Relaxed point defects in Ca4AgAsSe2 (I4/mmm)

Each is one defect in a periodic cell, named by the atoms that it adds and removes. Nearby atoms may have rearranged, and its site needn't be the most stable one. Unless it was free, the lattice is the bulk crystal's, which may come from another functional.

One Ag vacancy (Ag7As8Ca32Se16, net moment 1 μB), relaxed in r2SCAN+rVV10:
63
Lattice="-11.8913 0 0 0 -11.8913 0 17.837 17.837 12.0719" pbc="T T T"
Ca 0 -9.018 0
As -8.924 -8.924 0
Ca -5.946 -8.929 0
As -2.968 -8.924 0
Ca -8.929 -5.946 0
Ag -5.946 -5.946 0
Ca -2.963 -5.946 0
Ag 0 -5.946 0
As -8.924 -2.968 0
Ca -5.946 -2.963 0
As -2.968 -2.968 0
Ca 0 -2.874 0
Ca -9.018 0 0
Ag -5.946 0 0
Ca -2.874 0 0
Ca -2.975 -2.975 2.821
Ca 2.975 -2.975 2.821
Ca -2.975 2.975 2.821
Ca 2.975 2.975 2.821
Se -2.974 -5.946 3.017
Se 2.974 -5.946 3.017
Se -5.946 -2.974 3.017
Se 0 -2.966 3.015
Se -2.966 0 3.015
Se 2.966 0 3.015
Se -5.946 2.974 3.017
Se 0 2.966 3.015
Ca -5.946 -5.946 3.214
Ca 0 -5.946 3.205
Ca -5.946 0 3.205
Ca 0 0 3.213
Ca 0 -2.973 6.034
Ca -2.973 0 6.034
As 0 0 6.035
Ca 2.973 0 6.034
As 5.946 0 6.036
Ca 0 2.973 6.034
Ag 2.973 2.973 6.036
Ca 5.946 2.973 6.038
Ag 8.918 2.973 6.036
As 0 5.946 6.036
Ca 2.973 5.946 6.038
As 5.946 5.946 6.037
Ca 8.918 5.946 6.038
Ag 2.973 8.918 6.036
Ca 5.946 8.918 6.038
Ag 8.918 8.918 6.036
Ca 5.946 5.946 8.859
Ca 11.891 5.946 8.866
Ca 5.946 11.891 8.866
Ca 11.891 11.891 8.858
Se 5.946 2.98 9.057
Se 11.891 2.972 9.055
Se 2.98 5.946 9.057
Se 8.912 5.946 9.057
Se 5.946 8.912 9.057
Se 11.891 8.92 9.055
Se 2.972 11.891 9.055
Se 8.92 11.891 9.055
Ca 2.971 2.971 9.251
Ca 8.921 2.971 9.251
Ca 2.971 8.921 9.251
Ca 8.921 8.921 9.251
